Relaxed structures from a DFT study of these cases:
- (cyclopentadienyl)trimethoxohafnium adsorbed on Si(100)-(2×1), with one H on each dimer atom
- the reaction Si-H* + HfCp(OMe)3 → Si-OMe* + HfH(C5H5)(OMe)2 (HfCp(OMe)3 = (cyclopentadienyl)trimethoxohafnium) on Si(100)-(2×1), with one H on each dimer atom
- the reaction Si-H* + HfCp(OMe)3 → Si-Hf(C5H5)(OMe)2* + MeOH (HfCp(OMe)3 = (cyclopentadienyl)trimethoxohafnium) on Si(100)-(2×1), with one H on each dimer atom
- the reaction HfCp(OMe)3 → Hf(C5H5)(OMe)2* + OMe* (opening one of the surface's Si-Si bonds; HfCp(OMe)3 = (cyclopentadienyl)trimethoxohafnium) on Si(100)-(2×1), with one H on each dimer atom

They can include metastable forms and reference structures, such as a clean host or a free molecule. Learned potentials proposed many of the starting structures, and made any amorphous part.

A slab (C7H34HfO2Si56), relaxed in r2SCAN+rVV10 with the first 32 atoms held:
100
Lattice="10.8715 0 0 0 10.8715 0 0 0 32.5" pbc="T T F"
H 0.806 0.806 6.006
H 6.239 0.804 6
H 1.912 1.912 6.006
H 7.35 1.914 6
H 3.524 3.524 6.006
H 8.957 3.522 6
H 4.63 4.63 6.006
H 10.068 4.632 6
H 0.804 6.239 6
H 6.242 6.242 6.006
H 7.348 7.348 6.006
H 1.914 7.35 6
H 3.522 8.957 6
H 8.959 8.959 6.006
H 4.632 10.068 6
H 10.066 10.066 6.006
Si 0 0 6.928
Si 5.436 0 6.928
Si 2.718 2.718 6.928
Si 8.154 2.718 6.928
Si 0 5.436 6.928
Si 5.436 5.436 6.928
Si 2.718 8.154 6.928
Si 8.154 8.154 6.928
Si 4.077 1.359 8.287
Si 9.513 1.359 8.287
Si 1.359 4.077 8.287
Si 6.795 4.077 8.287
Si 4.077 6.795 8.287
Si 9.513 6.795 8.287
Si 1.359 9.513 8.287
Si 6.795 9.513 8.287
Si 8.132 0.022 9.641
Si 5.458 2.697 9.643
Si 10.848 2.745 9.646
Si 8.176 5.413 9.643
Si 2.695 5.459 9.645
Si 0.028 8.126 9.642
Si 5.409 8.178 9.646
Si 2.741 10.85 9.643
Si 1.361 1.362 10.917
Si 4.076 4.078 10.922
Si 6.792 6.793 10.916
Si 9.517 9.51 10.908
Si 6.795 1.359 11.077
Si 9.515 4.086 11.088
Si 1.363 6.792 11.089
Si 4.068 9.51 11.088
Si 2.717 2.72 12.24
Si 5.433 5.438 12.24
Si 8.165 8.145 12.22
Si 0.009 10.861 12.222
Si 5.435 0.001 12.474
Si 8.154 2.719 12.475
Si 0 5.446 12.499
Si 2.707 8.155 12.5
Si 9.591 1.275 13.697
Si 4.005 1.431 13.725
Si 1.436 4.005 13.739
Si 6.722 4.15 13.724
Si 4.149 6.719 13.74
Si 9.459 6.909 13.738
Si 6.88 9.435 13.693
Si 1.244 9.567 13.739
Si 2.21 0.486 14.924
Si 0.512 2.186 14.919
Si 4.933 3.221 14.946
Si 7.667 5.945 14.921
Si 5.97 7.644 14.916
Si 8.672 10.352 14.904
Si 3.229 4.925 14.962
Si 10.377 8.648 15.066
H 2.563 0.138 16.337
H 0.135 2.508 16.328
H 5.315 2.84 16.341
H 8.009 5.594 16.335
H 5.656 8.027 16.324
H 8.213 10.808 16.254
H 2.857 5.295 16.361
H 9.751 4.273 17.316
H 3.868 9.204 17.346
O 10.822 5.996 17.586
Hf 0.268 7.871 17.589
O 2.156 8.105 17.573
H 10.078 0.005 17.778
H 8.165 8.996 17.844
C 3.413 8.491 18.039
C 10.407 4.747 18.051
H 4.07 7.62 18.12
H 0.4 4.097 18.213
C 10.071 10.005 18.416
C 9.058 9.009 18.452
H 9.856 4.847 18.993
H 3.334 8.965 19.024
C 0.195 9.649 19.347
C 9.431 8.041 19.404
H 1.109 10.191 19.536
H 8.879 7.145 19.647
C 10.689 8.417 19.942
H 0.379 7.873 20.688

A slab (C8H38HfO3Si56), relaxed in r2SCAN+rVV10 with the first 32 atoms held:
106
Lattice="10.8715 0 0 0 10.8715 0 0 0 32.5" pbc="T T F"
H 0.806 0.806 6.006
H 6.239 0.804 6
H 1.912 1.912 6.006
H 7.35 1.914 6
H 3.524 3.524 6.006
H 8.957 3.522 6
H 4.63 4.63 6.006
H 10.068 4.632 6
H 0.804 6.239 6
H 6.242 6.242 6.006
H 7.348 7.348 6.006
H 1.914 7.35 6
H 3.522 8.957 6
H 8.959 8.959 6.006
H 4.632 10.068 6
H 10.066 10.066 6.006
Si 0 0 6.928
Si 5.436 0 6.928
Si 2.718 2.718 6.928
Si 8.154 2.718 6.928
Si 0 5.436 6.928
Si 5.436 5.436 6.928
Si 2.718 8.154 6.928
Si 8.154 8.154 6.928
Si 4.077 1.359 8.287
Si 9.513 1.359 8.287
Si 1.359 4.077 8.287
Si 6.795 4.077 8.287
Si 4.077 6.795 8.287
Si 9.513 6.795 8.287
Si 1.359 9.513 8.287
Si 6.795 9.513 8.287
Si 10.846 2.745 9.635
Si 2.711 5.449 9.634
Si 8.168 5.424 9.645
Si 10.864 8.146 9.622
Si 5.422 8.174 9.646
Si 2.763 10.834 9.64
Si 8.122 0.024 9.653
Si 5.459 2.694 9.674
Si 1.381 1.362 10.877
Si 6.814 6.823 10.944
Si 9.495 9.511 10.933
Si 4.105 4.117 10.963
Si 1.321 6.779 10.996
Si 6.778 1.321 11.129
Si 9.493 4.074 11.068
Si 4.096 9.494 11.097
Si 10.87 0.038 12.186
Si 2.75 2.69 12.211
Si 5.462 5.513 12.312
Si 8.175 8.144 12.3
Si 0.019 5.425 12.426
Si 2.632 8.139 12.377
Si 8.121 2.744 12.481
Si 5.465 10.782 12.583
Si 1.281 9.614 13.648
Si 9.601 1.334 13.668
Si 4.021 1.416 13.732
Si 1.406 3.946 13.653
Si 3.924 6.666 13.68
Si 9.515 6.835 13.719
Si 6.73 4.194 13.778
Si 6.958 9.379 13.892
Si 2.187 0.522 14.904
Si 0.49 2.215 14.904
Si 4.922 3.222 14.949
Si 3.142 4.831 14.903
O 4.548 7.689 14.86
Si 10.416 8.68 14.904
Si 8.775 10.427 14.9
Si 7.861 5.83 15.042
H 2.634 8.156 15.557
Si 6.816 7.846 15.739
C 3.678 8.157 15.885
H 3.967 9.18 16.131
H 2.512 0.141 16.315
H 0.121 2.613 16.297
H 2.733 5.249 16.279
H 8.477 5.204 16.254
H 8.214 8.238 16.288
H 10.865 8.344 16.292
H 8.455 10.838 16.301
H 5.264 2.855 16.359
H 3.766 7.523 16.771
H 5.95 10.69 17.094
H 9.754 6.629 18.042
C 5.987 10.245 18.077
Hf 6.27 7.743 18.379
H 3.846 9.811 18.526
H 8.166 10.273 18.541
H 2.82 6.221 18.661
O 4.86 6.49 18.662
H 3.796 4.746 18.795
O 7.865 6.796 18.809
C 4.88 9.803 18.841
C 7.157 10.05 18.855
C 9.233 6.605 19.004
C 3.731 5.795 19.097
H 9.415 5.635 19.476
H 9.65 7.392 19.644
C 5.364 9.315 20.075
C 6.775 9.473 20.084
H 3.648 5.839 20.187
H 4.767 8.889 20.868
H 7.44 9.183 20.884

A slab (C8H38HfO3Si56), relaxed in r2SCAN+rVV10 with the first 32 atoms held:
106
Lattice="10.8715 0 0 0 10.8715 0 0 0 32.5" pbc="T T F"
H 0.806 0.806 6.006
H 6.239 0.804 6
H 1.912 1.912 6.006
H 7.35 1.914 6
H 3.524 3.524 6.006
H 8.957 3.522 6
H 4.63 4.63 6.006
H 10.068 4.632 6
H 0.804 6.239 6
H 6.242 6.242 6.006
H 7.348 7.348 6.006
H 1.914 7.35 6
H 3.522 8.957 6
H 8.959 8.959 6.006
H 4.632 10.068 6
H 10.066 10.066 6.006
Si 0 0 6.928
Si 5.436 0 6.928
Si 2.718 2.718 6.928
Si 8.154 2.718 6.928
Si 0 5.436 6.928
Si 5.436 5.436 6.928
Si 2.718 8.154 6.928
Si 8.154 8.154 6.928
Si 4.077 1.359 8.287
Si 9.513 1.359 8.287
Si 1.359 4.077 8.287
Si 6.795 4.077 8.287
Si 4.077 6.795 8.287
Si 9.513 6.795 8.287
Si 1.359 9.513 8.287
Si 6.795 9.513 8.287
Si 8.131 0.023 9.643
Si 5.457 2.696 9.644
Si 10.849 2.74 9.643
Si 8.178 5.412 9.644
Si 2.695 5.46 9.644
Si 0.025 8.129 9.643
Si 5.412 8.178 9.643
Si 2.741 10.849 9.645
Si 1.36 1.361 10.919
Si 4.075 4.078 10.919
Si 6.792 6.793 10.915
Si 9.515 9.511 10.914
Si 6.792 1.358 11.082
Si 9.514 4.075 11.084
Si 1.362 6.796 11.086
Si 4.077 9.513 11.086
Si 2.716 2.722 12.238
Si 5.435 5.436 12.235
Si 8.153 8.152 12.225
Si 0.004 10.867 12.231
Si 5.434 0.002 12.487
Si 8.151 2.715 12.481
Si 0.003 5.435 12.483
Si 2.72 8.155 12.491
Si 9.586 1.276 13.715
Si 3.996 1.437 13.728
Si 1.434 4.006 13.735
Si 6.717 4.149 13.723
Si 4.155 6.718 13.732
Si 9.438 6.871 13.714
Si 6.874 9.435 13.719
Si 1.288 9.594 13.732
Si 0.497 2.208 14.934
Si 4.928 3.225 14.947
Si 7.652 5.941 14.932
Si 5.955 7.642 14.938
Si 10.371 8.653 14.935
Si 8.664 10.358 14.94
Si 2.205 0.518 14.953
Si 3.227 4.931 14.955
H 0.097 2.558 16.329
H 5.309 2.846 16.34
H 8.016 5.573 16.333
H 5.619 8.011 16.344
H 10.756 8.244 16.315
H 2.915 8.328 16.34
H 8.275 10.74 16.33
H 2.562 0.181 16.358
H 2.861 5.315 16.35
H 10.861 5.416 16.468
C 3.107 8.544 17.403
C 0.04 5.22 17.549
H 3.888 9.31 17.452
H 0.752 4.404 17.709
H 9.921 4.884 17.877
H 3.504 7.626 17.858
H 8.698 8.376 17.996
O 1.94 9 18.032
H 10.245 10.575 18.023
O 0.44 6.355 18.239
C 9.234 8.769 18.848
C 10.038 9.932 18.865
Hf 0.735 7.986 19.198
C 9.271 8.194 20.143
C 10.574 10.076 20.166
H 8.77 7.287 20.447
H 0.376 10.856 20.49
O 1.875 7.432 20.639
C 10.096 9.004 20.957
C 2.435 7.322 21.907
H 3.401 7.836 21.948
H 10.34 8.821 21.993
H 2.596 6.27 22.164
H 1.782 7.764 22.669
